Relaxed structures from a DFT study of interstitial O at the Σ5 (210)[001] symmetric tilt grain boundary in L12 Al3Sc

They can include metastable forms and reference structures, such as a clean host or a free molecule. Learned potentials proposed many of the starting structures, and made any amorphous part.

A periodic cell (Al126OSc42), relaxed in r2SCAN with the first 24 atoms held:
169
Lattice="12.2598 0 0 0 9.1379 0 0 0 26.415" pbc="T T T"
Al 2.043 1.541 0.216
Al 6.13 1.541 0.216
Al 10.217 1.541 0.216
Sc 0 8.482 0.871
Sc 4.087 8.482 0.871
Sc 8.173 8.482 0.871
Al 2.043 4.019 1.262
Al 6.13 4.019 1.262
Al 10.217 4.019 1.262
Al 0 2.273 1.929
Al 4.087 2.273 1.929
Al 8.173 2.273 1.929
Al 0 6.841 24.487
Al 4.087 6.841 24.487
Al 8.173 6.841 24.487
Al 2.043 8.588 25.153
Al 6.13 8.588 25.153
Al 10.217 8.588 25.153
Sc 0 3.913 25.544
Sc 4.087 3.913 25.544
Sc 8.173 3.913 25.544
Al 2.043 6.11 26.199
Al 6.13 6.11 26.199
Al 10.217 6.11 26.199
Al 2.047 6.929 2.255
Al 6.135 6.929 2.253
Al 10.222 6.928 2.255
Al 2.046 0.466 2.862
Al 6.133 0.467 2.861
Al 10.22 0.467 2.862
Sc 0.003 5.032 2.97
Sc 4.09 5.032 2.968
Sc 8.178 5.032 2.967
Al 0.005 7.802 3.832
Al 4.089 7.801 3.825
Al 8.178 7.801 3.828
Al 2.046 3.205 3.881
Al 6.134 3.205 3.882
Al 10.22 3.207 3.883
Sc 4.088 1.391 4.748
Sc 8.182 1.391 4.747
Sc 0.005 1.393 4.752
Al 2.049 5.934 4.811
Al 6.138 5.934 4.808
Al 10.222 5.936 4.811
Al 6.136 8.693 5.647
Al 0.005 4.123 5.703
Al 4.093 4.119 5.699
Al 8.182 4.121 5.7
Al 2.047 8.697 5.656
Al 10.226 8.696 5.658
Al 2.047 2.292 6.6
Al 6.139 2.291 6.597
Al 10.226 2.295 6.604
Sc 0.009 6.867 6.607
Sc 4.092 6.866 6.597
Sc 8.183 6.867 6.603
Al 0.014 0.466 7.542
Al 4.087 0.463 7.506
Al 8.187 0.471 7.499
Al 6.142 5.029 7.543
Al 2.055 5.04 7.564
Al 10.226 5.04 7.552
Sc 0.005 3.214 8.442
Sc 4.099 3.181 8.442
Sc 8.187 3.2 8.449
Al 2.047 7.803 8.416
Al 6.136 7.794 8.39
Al 10.239 7.801 8.411
Al 2.042 1.382 9.334
Al 6.144 1.386 9.319
Al 10.238 1.382 9.323
Al 0.001 5.946 9.383
Al 4.127 5.907 9.354
Al 8.177 5.929 9.369
Sc 8.171 8.699 10.222
Al 2.063 4.1 10.318
Al 6.146 4.13 10.328
Al 10.212 4.131 10.337
Sc 4.094 8.696 10.261
Sc 0.047 8.698 10.397
Al 2.113 6.688 10.882
Al 6.138 6.796 10.943
Al 10.212 6.802 10.959
Al 8.171 2.33 11.266
Al 4.162 2.375 11.267
Al 12.243 2.413 11.262
Al 6.153 0.581 11.938
Al 10.148 0.611 11.944
Al 2.149 0.745 11.94
Sc 4.115 5.245 12.342
Sc 12.233 5.233 12.317
Sc 8.168 5.251 12.337
O 0.888 8.741 12.529
Al 6.159 3.049 13.002
Al 2.034 3.115 12.996
Al 10.203 3.063 12.996
Al 2.109 7.632 13.351
Al 6.137 7.611 13.412
Al 10.165 7.612 13.426
Sc 4.162 0.687 14.086
Sc 8.161 0.681 14.097
Sc 12.166 0.677 14.053
Al 2.019 5.209 14.45
Al 6.135 5.137 14.48
Al 10.196 5.136 14.481
Al 4.096 6.882 15.119
Al 8.163 6.876 15.146
Al 12.234 6.865 15.14
Al 2.026 2.184 15.436
Al 6.131 2.239 15.477
Al 10.184 2.243 15.475
Al 2.033 8.661 16.006
Al 6.132 8.692 16.076
Al 10.201 8.696 16.083
Sc 4.063 4.117 16.159
Sc 8.161 4.13 16.205
Sc 12.256 4.105 16.165
Al 12.244 1.344 17.027
Al 4.073 1.352 17.029
Al 8.158 1.357 17.054
Al 2.026 5.941 17.088
Al 6.114 5.945 17.094
Al 10.212 5.947 17.095
Sc 4.072 7.761 17.94
Al 2.032 3.213 18.005
Al 6.114 3.224 18.026
Al 10.208 3.224 18.029
Sc 8.161 7.759 17.959
Sc 12.251 7.758 17.956
Al 2.033 0.456 18.848
Al 6.118 0.461 18.857
Al 10.208 0.457 18.862
Al 4.069 5.032 18.905
Al 8.163 5.035 18.924
Al 12.252 5.028 18.91
Sc 4.073 2.287 19.804
Sc 8.162 2.294 19.819
Sc 12.254 2.287 19.808
Al 2.035 6.858 19.806
Al 6.117 6.86 19.811
Al 10.21 6.857 19.813
Al 4.078 8.684 20.705
Al 8.165 8.686 20.71
Al 12.253 8.683 20.707
Al 2.035 4.119 20.758
Al 6.118 4.12 20.768
Al 10.211 4.119 20.769
Al 2.038 1.359 21.599
Al 6.12 1.36 21.603
Al 10.211 1.36 21.605
Sc 4.078 5.957 21.669
Sc 8.166 5.957 21.672
Sc 12.255 5.957 21.669
Al 2.038 7.772 22.531
Al 6.121 7.771 22.532
Al 10.211 7.77 22.534
Al 4.08 3.225 22.583
Al 8.168 3.227 22.59
Al 12.256 3.225 22.585
Sc 4.082 0.457 23.442
Sc 8.169 0.458 23.441
Sc 12.257 0.457 23.44
Al 2.037 5.029 23.553
Al 6.123 5.03 23.554
Al 10.211 5.029 23.554
Al 2.041 2.356 24.16
Al 6.125 2.356 24.161
Al 10.214 2.356 24.162

A periodic cell (Al126OSc42), relaxed in r2SCAN with the first 24 atoms held:
169
Lattice="12.2598 0 0 0 9.1379 0 0 0 26.415" pbc="T T T"
Al 2.043 1.541 0.216
Al 6.13 1.541 0.216
Al 10.217 1.541 0.216
Sc 0 8.482 0.871
Sc 4.087 8.482 0.871
Sc 8.173 8.482 0.871
Al 2.043 4.019 1.262
Al 6.13 4.019 1.262
Al 10.217 4.019 1.262
Al 0 2.273 1.929
Al 4.087 2.273 1.929
Al 8.173 2.273 1.929
Al 0 6.841 24.487
Al 4.087 6.841 24.487
Al 8.173 6.841 24.487
Al 2.043 8.588 25.153
Al 6.13 8.588 25.153
Al 10.217 8.588 25.153
Sc 0 3.913 25.544
Sc 4.087 3.913 25.544
Sc 8.173 3.913 25.544
Al 2.043 6.11 26.199
Al 6.13 6.11 26.199
Al 10.217 6.11 26.199
Al 2.046 6.926 2.254
Al 6.132 6.925 2.253
Al 10.22 6.925 2.253
Al 2.045 0.462 2.86
Al 6.131 0.463 2.859
Al 10.219 0.463 2.859
Sc 0.002 5.029 2.97
Sc 4.088 5.029 2.971
Sc 8.175 5.028 2.969
Al 0.003 7.796 3.826
Al 4.088 7.797 3.825
Al 8.176 7.796 3.823
Al 2.043 3.203 3.882
Al 6.13 3.201 3.88
Al 10.217 3.202 3.88
Sc 0.004 1.386 4.746
Sc 4.085 1.389 4.744
Sc 8.176 1.388 4.74
Al 2.046 5.929 4.812
Al 6.133 5.927 4.809
Al 10.22 5.926 4.809
Al 2.047 8.691 5.646
Al 6.133 8.689 5.642
Al 10.221 8.687 5.645
Al 0.001 4.113 5.706
Al 4.088 4.114 5.706
Al 8.177 4.114 5.7
Al 2.048 2.285 6.601
Al 6.132 2.291 6.598
Al 10.22 2.286 6.598
Sc 0.006 6.858 6.602
Sc 4.09 6.859 6.603
Sc 8.178 6.858 6.592
Al 0.011 0.457 7.501
Al 4.094 0.467 7.494
Al 8.182 0.462 7.49
Al 6.138 5.022 7.55
Al 10.22 5.022 7.55
Al 2.042 5.022 7.56
Al 2.059 7.779 8.415
Al 6.149 7.784 8.382
Al 10.214 7.776 8.385
Sc 0.005 3.175 8.462
Sc 4.088 3.191 8.468
Sc 8.182 3.185 8.451
Al 2.063 1.357 9.333
Al 6.148 1.381 9.313
Al 10.214 1.373 9.314
Al 4.123 5.921 9.369
Al 8.188 5.914 9.368
Al 12.256 5.895 9.377
Sc 4.155 8.691 10.213
Sc 8.178 8.686 10.225
Al 6.14 4.111 10.341
Al 10.203 4.095 10.334
Sc 0.003 8.671 10.254
Al 2.031 4.078 10.357
Al 2.061 6.739 10.933
Al 6.154 6.778 10.948
Al 10.216 6.774 10.957
Al -0.001 2.289 11.303
Al 4.119 2.317 11.279
Al 8.176 2.306 11.27
Al 2.078 0.608 11.932
Al 6.15 0.585 11.944
Al 10.207 0.561 11.944
O 1.199 8.06 11.954
Sc 12.211 5.112 12.312
Sc 4.093 5.237 12.328
Sc 8.183 5.217 12.331
Al 2.041 3.037 13.028
Al 10.192 3.027 13.006
Al 6.147 3.05 12.999
Al 6.138 7.623 13.412
Al 10.223 7.617 13.437
Al 2.143 7.641 13.5
Sc 4.079 0.698 14.069
Sc 8.177 0.695 14.083
Sc 12.224 0.753 14.106
Al 2.038 5.187 14.438
Al 10.215 5.138 14.475
Al 6.136 5.152 14.466
Al 0.011 6.892 15.133
Al 8.177 6.887 15.133
Al 4.111 6.886 15.15
Al 2.042 2.228 15.485
Al 6.127 2.234 15.468
Al 10.202 2.241 15.483
Al 2.036 8.696 16.055
Al 6.133 8.698 16.072
Al 10.214 8.7 16.081
Sc 0.001 4.126 16.177
Sc 4.081 4.13 16.171
Sc 8.168 4.135 16.19
Al 4.086 1.358 17.039
Al 8.166 1.361 17.047
Al 12.253 1.36 17.045
Al 2.039 5.961 17.08
Al 6.125 5.954 17.094
Al 10.218 5.956 17.094
Al 2.042 3.233 18.022
Al 6.125 3.228 18.023
Al 10.211 3.233 18.032
Sc 4.084 7.77 17.961
Sc 8.17 7.763 17.957
Sc 12.257 7.768 17.962
Al 2.041 0.466 18.861
Al 6.128 0.466 18.86
Al 10.212 0.467 18.863
Al -0.001 5.04 18.914
Al 4.079 5.039 18.911
Al 8.171 5.039 18.92
Sc 4.083 2.295 19.812
Sc 8.167 2.296 19.819
Sc 12.258 2.295 19.815
Al 2.041 6.863 19.811
Al 6.127 6.865 19.814
Al 10.213 6.864 19.815
Al 4.084 8.69 20.712
Al 8.17 8.69 20.712
Al 12.257 8.69 20.712
Al 2.04 4.125 20.768
Al 6.126 4.126 20.768
Al 10.213 4.125 20.77
Al 2.042 1.364 21.604
Al 6.126 1.364 21.606
Al 10.214 1.363 21.606
Sc 4.084 5.961 21.671
Sc 8.17 5.962 21.674
Sc 12.258 5.962 21.672
Al 2.04 7.775 22.533
Al 6.125 7.774 22.534
Al 10.213 7.774 22.534
Al -0.001 3.23 22.589
Al 4.084 3.229 22.588
Al 8.171 3.23 22.59
Sc -0.001 0.46 23.444
Sc 4.085 0.461 23.445
Sc 8.172 0.461 23.443
Al 2.039 5.032 23.554
Al 6.125 5.033 23.555
Al 10.213 5.032 23.555
Al 2.042 2.359 24.162
Al 6.128 2.359 24.162
Al 10.215 2.359 24.163

A slab (Al126OSc42), relaxed in r2SCAN with the first 24 atoms held:
169
Lattice="12.2598 0 0 0 9.1379 0 0 0 38.92" pbc="T T F"
Al 0.001 6.84 17.536
Al 4.088 6.84 17.536
Al 8.174 6.84 17.536
Al 2.044 8.568 18.208
Al 6.131 8.568 18.208
Al 10.217 8.568 18.208
Sc 0.001 3.914 18.576
Sc 4.088 3.914 18.576
Sc 8.174 3.914 18.576
Al 2.044 6.105 19.265
Al 6.131 6.105 19.265
Al 10.217 6.105 19.265
Al 2.044 1.536 19.653
Al 6.131 1.536 19.653
Al 10.217 1.536 19.653
Sc 0.001 8.483 20.342
Sc 4.088 8.483 20.342
Sc 8.174 8.483 20.342
Al 2.044 3.999 20.71
Al 6.131 3.999 20.71
Al 10.217 3.999 20.71
Al 0.001 2.271 21.382
Al 4.088 2.271 21.382
Al 8.174 2.271 21.382
O 2.04 9.075 5.991
Al 6.078 7.74 6.461
Al 10.258 7.741 6.461
Al 2.04 7.385 6.552
Sc 0.335 0.415 7.122
Sc 3.744 0.416 7.12
Sc 8.169 0.471 7.236
Al 2.036 4.968 7.389
Al 6.09 5.142 7.455
Al 10.245 5.144 7.454
Al 8.169 6.826 8.063
Al 6.089 2.292 8.215
Al 10.256 2.288 8.217
Al 4.092 6.806 8.18
Al 12.248 6.805 8.177
Al 2.041 2.318 8.424
Al 6.094 8.67 9.069
Al 10.247 8.67 9.069
Sc 8.171 4.136 9.187
Al 2.042 8.623 9.24
Sc 4.088 4.126 9.254
Sc 12.25 4.126 9.254
Al 4.099 1.358 10.036
Al 8.17 1.378 9.994
Al 12.243 1.358 10.037
Al 2.041 5.965 10.113
Al 6.134 5.966 10.117
Al 10.206 5.967 10.116
Al 2.041 3.201 11.038
Al 6.135 3.191 10.992
Al 10.206 3.19 10.994
Sc 8.17 7.791 10.995
Sc 12.245 7.778 11.049
Sc 4.095 7.778 11.051
Al 2.042 0.474 11.918
Al 6.129 0.478 11.892
Al 10.214 0.477 11.892
Al 8.171 5.041 11.933
Al 4.093 5.042 11.956
Al 12.247 5.042 11.957
Sc 4.089 2.304 12.847
Sc 8.171 2.29 12.817
Sc 12.253 2.303 12.847
Al 2.041 6.861 12.87
Al 6.139 6.863 12.855
Al 10.204 6.864 12.854
Al 2.041 4.127 13.813
Al 6.134 4.127 13.793
Al 10.207 4.126 13.793
Al 4.088 8.698 13.773
Al 8.171 8.694 13.756
Al 12.253 8.698 13.772
Al 2.041 1.373 14.65
Al 6.132 1.37 14.642
Al 10.21 1.37 14.643
Sc 4.089 5.963 14.719
Sc 8.171 5.966 14.717
Sc 12.253 5.963 14.72
Al 4.089 3.233 15.623
Al 8.172 3.232 15.613
Al 12.256 3.233 15.622
Al 2.041 7.78 15.588
Al 6.129 7.781 15.585
Al 10.212 7.781 15.585
Sc 4.088 0.469 16.506
Sc 8.173 0.466 16.507
Sc 12.258 0.468 16.506
Al 2.042 5.038 16.599
Al 6.131 5.037 16.595
Al 10.213 5.037 16.595
Al 2.043 2.371 17.193
Al 6.132 2.37 17.191
Al 10.215 2.37 17.192
Al 2.044 6.939 21.726
Al 6.13 6.939 21.726
Al 10.217 6.939 21.726
Al 2.042 0.469 22.322
Al 6.129 0.468 22.322
Al 10.215 0.469 22.322
Sc 0 5.036 22.412
Sc 4.086 5.036 22.412
Sc 8.173 5.036 22.412
Al 2.041 3.212 23.331
Al 6.127 3.212 23.332
Al 10.214 3.212 23.332
Al -0.001 7.801 23.299
Al 4.086 7.801 23.299
Al 8.172 7.801 23.299
Sc 4.084 1.396 24.198
Sc 8.171 1.396 24.198
Sc 12.258 1.396 24.197
Al 2.04 5.939 24.274
Al 6.127 5.939 24.274
Al 10.213 5.939 24.273
Al 2.041 8.698 25.119
Al 6.128 8.698 25.119
Al 10.214 8.698 25.119
Al 4.083 4.127 25.153
Al 8.17 4.127 25.153
Al 12.257 4.127 25.153
Al 2.041 2.298 26.059
Al 6.127 2.298 26.059
Al 10.214 2.298 26.059
Sc 4.084 6.869 26.08
Sc 8.171 6.869 26.08
Sc 12.257 6.869 26.08
Al 4.083 0.478 26.966
Al 8.17 0.478 26.966
Al 12.256 0.478 26.966
Al 2.041 5.046 27.012
Al 6.127 5.046 27.012
Al 10.214 5.046 27.012
Sc 4.083 3.22 27.901
Sc 8.17 3.221 27.9
Sc 12.256 3.22 27.901
Al 2.04 7.769 27.904
Al 6.127 7.769 27.904
Al 10.213 7.769 27.904
Al 2.039 1.397 28.791
Al 6.126 1.397 28.791
Al 10.212 1.397 28.791
Al 4.083 5.948 28.881
Al 8.17 5.948 28.881
Al 12.257 5.948 28.881
Sc 4.083 8.7 29.679
Sc 8.169 8.7 29.679
Sc 12.256 8.7 29.679
Al 2.04 4.09 29.799
Al 6.126 4.09 29.799
Al 10.213 4.09 29.799
Al 2.041 6.879 30.651
Al 6.128 6.879 30.651
Al 10.214 6.879 30.651
Al 4.082 2.243 30.806
Al 8.169 2.243 30.806
Al 12.255 2.243 30.807
Al 2.037 0.565 31.439
Al 6.124 0.565 31.439
Al 10.21 0.565 31.439
Sc 4.082 5.033 31.645
Sc 8.169 5.033 31.645
Sc 12.256 5.033 31.645
Al 2.038 3.151 32.426
Al 6.125 3.151 32.426
Al 10.211 3.152 32.426

A slab (Al126OSc42), relaxed in r2SCAN with the first 24 atoms held:
169
Lattice="12.2598 0 0 0 9.1379 0 0 0 38.92" pbc="T T F"
Al 0.001 6.84 17.536
Al 4.088 6.84 17.536
Al 8.174 6.84 17.536
Al 2.044 8.568 18.208
Al 6.131 8.568 18.208
Al 10.217 8.568 18.208
Sc 0.001 3.914 18.576
Sc 4.088 3.914 18.576
Sc 8.174 3.914 18.576
Al 2.044 6.105 19.265
Al 6.131 6.105 19.265
Al 10.217 6.105 19.265
Al 2.044 1.536 19.653
Al 6.131 1.536 19.653
Al 10.217 1.536 19.653
Sc 0.001 8.483 20.342
Sc 4.088 8.483 20.342
Sc 8.174 8.483 20.342
Al 2.044 3.999 20.71
Al 6.131 3.999 20.71
Al 10.217 3.999 20.71
Al 0.001 2.271 21.382
Al 4.088 2.271 21.382
Al 8.174 2.271 21.382
Al 2.038 7.721 6.492
Al 6.125 7.721 6.491
Al 10.211 7.721 6.492
Sc 4.083 0.465 7.273
Sc 8.169 0.465 7.273
Sc 12.256 0.465 7.273
Al 2.037 5.134 7.479
Al 6.124 5.134 7.479
Al 10.211 5.134 7.479
Al 4.082 6.812 8.112
Al 8.169 6.812 8.112
Al 12.256 6.812 8.111
Al 2.041 2.311 8.267
Al 6.128 2.311 8.267
Al 10.214 2.311 8.267
Al 2.04 8.659 9.119
Al 6.126 8.659 9.119
Al 10.213 8.659 9.119
Sc 4.083 4.131 9.239
Sc 8.169 4.131 9.239
Sc 12.256 4.131 9.239
Al 4.083 1.379 10.037
Al 8.17 1.379 10.037
Al 12.257 1.379 10.037
Al 2.039 5.966 10.127
Al 6.126 5.966 10.127
Al 10.213 5.966 10.127
Al 2.04 3.199 11.014
Al 6.127 3.2 11.014
Al 10.214 3.199 11.014
Sc 4.083 7.79 11.018
Sc 8.17 7.79 11.018
Sc 12.256 7.79 11.018
Al 2.041 0.477 11.906
Al 6.127 0.477 11.906
Al 10.214 0.477 11.906
Al 4.083 5.047 11.952
Al 8.17 5.047 11.952
Al 12.257 5.047 11.952
Sc 4.084 2.3 12.838
Sc 8.171 2.3 12.838
Sc 12.257 2.3 12.838
Al 2.041 6.867 12.859
Al 6.128 6.867 12.859
Al 10.214 6.867 12.859
Al 2.041 4.129 13.799
Al 6.128 4.129 13.799
Al 10.215 4.129 13.799
Al 4.084 8.696 13.765
Al 8.17 8.696 13.765
Al 12.257 8.696 13.765
Al 2.04 1.37 14.645
Al 6.127 1.37 14.645
Al 10.214 1.37 14.645
Sc 4.085 5.965 14.721
Sc 8.171 5.965 14.72
Sc 12.258 5.965 14.721
Al -0.001 3.232 15.619
Al 4.086 3.232 15.619
Al 8.172 3.233 15.619
Al 2.041 7.781 15.586
Al 6.128 7.781 15.586
Al 10.214 7.781 15.586
Sc 0 0.467 16.506
Sc 4.086 0.467 16.506
Sc 8.173 0.467 16.506
Al 2.042 5.037 16.596
Al 6.129 5.037 16.596
Al 10.215 5.037 16.596
Al 2.043 2.37 17.192
Al 6.13 2.37 17.192
Al 10.217 2.37 17.192
Al 2.044 6.937 21.725
Al 6.131 6.94 21.728
Al 10.216 6.94 21.728
Al 2.043 0.467 22.32
Al 6.132 0.469 22.322
Al 10.212 0.469 22.322
Sc 4.09 5.038 22.412
Sc 8.173 5.039 22.41
Sc 12.256 5.037 22.412
Al 2.041 3.214 23.328
Al 6.132 3.215 23.332
Al 10.209 3.215 23.333
Al 0.001 7.801 23.301
Al 4.084 7.801 23.301
Al 8.173 7.801 23.306
Sc 4.091 1.397 24.191
Sc 8.171 1.397 24.201
Sc 12.251 1.397 24.191
Al 2.041 5.94 24.271
Al 6.133 5.941 24.279
Al 10.209 5.941 24.279
Al 4.09 4.13 25.147
Al 12.252 4.131 25.147
Al 2.041 8.698 25.109
Al 6.134 8.696 25.125
Al 10.208 8.696 25.126
Al 8.171 4.13 25.165
Al 2.042 2.291 26.038
Al 6.14 2.3 26.061
Al 10.203 2.3 26.062
Sc 4.088 6.865 26.09
Sc 8.171 6.862 26.103
Sc 12.255 6.865 26.089
Al 4.098 0.483 26.939
Al 12.241 0.482 26.939
Al 8.171 0.478 26.984
Al 2.042 5.033 27.002
Al 6.132 5.048 27.035
Al 10.211 5.048 27.035
Sc 4.095 3.212 27.865
Sc 8.17 3.228 27.931
Sc 12.245 3.212 27.866
Al 2.041 7.791 27.859
Al 6.135 7.758 27.923
Al 10.208 7.758 27.922
Al 2.04 1.402 28.76
Al 6.133 1.407 28.796
Al 10.208 1.409 28.799
Al 0.043 5.935 28.933
Al 4.04 5.936 28.933
Al 8.17 5.947 28.924
Sc 4.088 8.723 29.62
Sc 12.252 8.723 29.622
Al 2.041 4.009 29.727
Sc 8.171 8.707 29.724
Al 6.08 4.12 29.846
Al 10.261 4.121 29.847
Al 2.042 7.05 30.635
Al 6.08 6.871 30.689
Al 10.265 6.867 30.688
Al 0.011 2.252 30.756
Al 4.068 2.251 30.755
Al 8.17 2.25 30.888
Al 2.033 0.541 31.401
Al 6.076 0.578 31.436
Al 10.26 0.58 31.44
Sc 8.17 5.041 31.678
Sc 0.336 5.066 31.805
Sc 3.748 5.063 31.807
O 2.043 6.134 32.17
Al 2.041 2.876 32.499
Al 6.056 3.184 32.453
Al 10.281 3.183 32.455

A slab (Al126OSc42), relaxed in r2SCAN with the first 24 atoms held:
169
Lattice="12.2598 0 0 0 9.1379 0 0 0 38.92" pbc="T T F"
Al 0.001 6.84 17.536
Al 4.088 6.84 17.536
Al 8.174 6.84 17.536
Al 2.044 8.568 18.208
Al 6.131 8.568 18.208
Al 10.217 8.568 18.208
Sc 0.001 3.914 18.576
Sc 4.088 3.914 18.576
Sc 8.174 3.914 18.576
Al 2.044 6.105 19.265
Al 6.131 6.105 19.265
Al 10.217 6.105 19.265
Al 2.044 1.536 19.653
Al 6.131 1.536 19.653
Al 10.217 1.536 19.653
Sc 0.001 8.483 20.342
Sc 4.088 8.483 20.342
Sc 8.174 8.483 20.342
Al 2.044 3.999 20.71
Al 6.131 3.999 20.71
Al 10.217 3.999 20.71
Al 0.001 2.271 21.382
Al 4.088 2.271 21.382
Al 8.174 2.271 21.382
Al 2.038 7.721 6.491
Al 6.125 7.72 6.491
Al 10.211 7.72 6.491
Sc 4.083 0.464 7.272
Sc 8.169 0.464 7.273
Sc 12.256 0.464 7.273
Al 2.037 5.134 7.479
Al 6.124 5.134 7.479
Al 10.211 5.133 7.479
Al 4.082 6.811 8.111
Al 8.169 6.811 8.111
Al 12.256 6.811 8.111
Al 2.041 2.31 8.267
Al 6.128 2.31 8.267
Al 10.214 2.31 8.267
Al 2.04 8.658 9.119
Al 6.127 8.658 9.119
Al 10.213 8.658 9.119
Sc 4.083 4.13 9.238
Sc 8.17 4.13 9.238
Sc 12.256 4.13 9.238
Al 4.084 1.379 10.037
Al 8.17 1.379 10.037
Al 12.257 1.379 10.037
Al 2.039 5.966 10.127
Al 6.126 5.966 10.127
Al 10.213 5.966 10.127
Al 2.041 3.199 11.014
Al 6.127 3.199 11.014
Al 10.214 3.199 11.014
Sc 4.083 7.789 11.018
Sc 8.17 7.789 11.017
Sc 12.256 7.789 11.018
Al 2.041 0.477 11.905
Al 6.128 0.477 11.905
Al 10.214 0.477 11.905
Al 4.083 5.046 11.951
Al 8.17 5.047 11.952
Al 12.257 5.046 11.951
Sc 4.084 2.299 12.838
Sc 8.171 2.299 12.838
Sc 12.257 2.3 12.838
Al 2.041 6.866 12.858
Al 6.128 6.866 12.858
Al 10.214 6.866 12.858
Al 2.041 4.128 13.799
Al 6.128 4.129 13.799
Al 10.215 4.129 13.799
Al 4.084 8.696 13.765
Al 8.171 8.695 13.765
Al 12.257 8.696 13.765
Al 2.04 1.37 14.644
Al 6.127 1.369 14.644
Al 10.214 1.37 14.644
Sc 4.085 5.965 14.72
Sc 8.171 5.965 14.72
Sc 12.258 5.965 14.72
Al -0.001 3.232 15.619
Al 4.086 3.232 15.618
Al 8.172 3.232 15.619
Al 2.041 7.78 15.587
Al 6.128 7.781 15.586
Al 10.214 7.781 15.586
Sc 0 0.467 16.506
Sc 4.086 0.467 16.506
Sc 8.173 0.467 16.506
Al 2.043 5.037 16.596
Al 6.129 5.037 16.596
Al 10.216 5.037 16.596
Al 2.044 2.369 17.192
Al 6.13 2.369 17.192
Al 10.217 2.369 17.192
Al 2.044 6.944 21.725
Al 6.132 6.943 21.726
Al 10.215 6.943 21.727
Al 2.042 0.475 22.32
Al 6.131 0.472 22.324
Al 10.214 0.472 22.324
Sc 4.088 5.041 22.407
Sc 8.173 5.037 22.407
Sc 12.258 5.041 22.408
Al 2.041 3.214 23.325
Al 6.129 3.215 23.333
Al 10.213 3.215 23.333
Al -0.001 7.807 23.3
Al 4.086 7.806 23.299
Al 8.172 7.804 23.303
Sc 0 1.4 24.203
Sc 4.083 1.4 24.202
Sc 8.171 1.395 24.209
Al 2.041 5.944 24.269
Al 6.132 5.943 24.273
Al 10.209 5.943 24.273
Al 4.086 4.132 25.147
Al 12.254 4.132 25.147
Al 2.041 8.707 25.131
Al 6.126 8.701 25.127
Al 10.217 8.701 25.127
Al 8.171 4.132 25.152
Al 2.042 2.303 26.057
Al 6.126 2.297 26.066
Al 10.216 2.297 26.066
Sc 4.09 6.869 26.072
Sc 8.171 6.878 26.089
Sc 12.252 6.869 26.073
Al 4.085 0.478 26.986
Al 8.17 0.479 26.976
Al 12.254 0.478 26.987
Al 6.136 5.049 27.002
Al 10.205 5.048 27.004
Al 2.041 5.057 27.008
Sc 4.087 3.24 27.89
Sc 8.169 3.22 27.9
Sc 12.254 3.24 27.891
Al 2.041 7.77 27.869
Al 6.106 7.776 27.929
Al 10.236 7.777 27.93
Al 2.04 1.406 28.749
Al 6.106 1.387 28.81
Al 10.233 1.388 28.809
Al 4.108 5.953 28.875
Al 8.169 5.953 28.876
Al 12.234 5.952 28.876
Sc 8.17 8.698 29.676
Al 2.04 4 29.821
Al 6.143 4.09 29.785
Al 10.195 4.088 29.785
Sc 0.108 8.681 29.781
Sc 3.972 8.681 29.78
Al 2.04 6.663 30.554
Al 6.129 6.9 30.665
Al 10.213 6.9 30.666
Al 8.17 2.231 30.799
Al 4.139 2.284 30.789
Al 12.199 2.283 30.792
O 2.036 8.28 31.275
Al 6.123 0.544 31.458
Al 10.212 0.545 31.457
Al 2.039 0.873 31.508
Sc 4.145 5.013 31.631
Sc 8.168 5.037 31.636
Sc 12.195 5.011 31.628
Al 6.155 3.142 32.431
Al 10.181 3.144 32.434
Al 2.039 3.264 32.521
